Relaxed structures from a DFT study of gaseous SnClBr2; name: dibromochlorotin

They can include metastable forms and fragments. An ion may have rearranged or come apart. Learned potentials proposed many of the starting structures.

The neutral form of SnClBr2 (2 Br, 1 Cl and 1 Sn atoms, doublet), relaxed in ωB97X-D3(BJ):
4
pbc="F F F"
Sn 0.183 0.467 0.421
Cl 2.062 -0.394 -0.627
Br -1.3 1.335 -1.338
Br -0.945 -1.407 1.544

The cation of SnClBr2 (2 Br, 1 Cl and 1 Sn atoms, charge +1, singlet), relaxed in ωB97X-D3(BJ):
4
pbc="F F F"
Sn 0.01 -0.002 -0.004
Cl 2.168 -0.246 -0.487
Br -1.26 1.552 -1.233
Br -0.918 -1.303 1.724

The anion of SnClBr2 (2 Br, 1 Cl and 1 Sn atoms, charge -1, singlet), relaxed in ωB97X-D3(BJ):
4
pbc="F F F"
Sn 0.461 0.643 0.564
Cl 1.785 -0.76 -0.941
Br -1.289 1.402 -1.204
Br -0.957 -1.286 1.582
